Relaxed crystal structures

RbBaTaS4 (Pnma), relaxed in r2SCAN+rVV10:
{"group": "Pnma", "cell": {"a": 9.342, "b": 7.019, "c": 12.456}, "sites": [["Rb", "4c", 0.1358, 0.25, 0.0897], ["Ba", "4c", 0.4792, 0.25, 0.8245], ["Ta", "4c", 0.2306, 0.25, 0.4211], ["S", "4c", 0.3065, 0.25, 0.5941], ["S", "4c", 0.4878, 0.25, 0.0863], ["S", "8d", 0.1826, 0.0099, 0.8375]]}

RbSrTaS4 (Pnma), relaxed in r2SCAN+rVV10:
{"group": "Pnma", "cell": {"a": 9.072, "b": 6.997, "c": 12.14}, "sites": [["Rb", "4c", 0.1264, 0.25, 0.088], ["Sr", "4c", 0.4872, 0.25, 0.8213], ["Ta", "4c", 0.2222, 0.25, 0.4202], ["S", "4c", 0.3146, 0.25, 0.5936], ["S", "4c", 0.4736, 0.25, 0.0739], ["S", "8d", 0.1964, 0.0109, 0.8291]]}
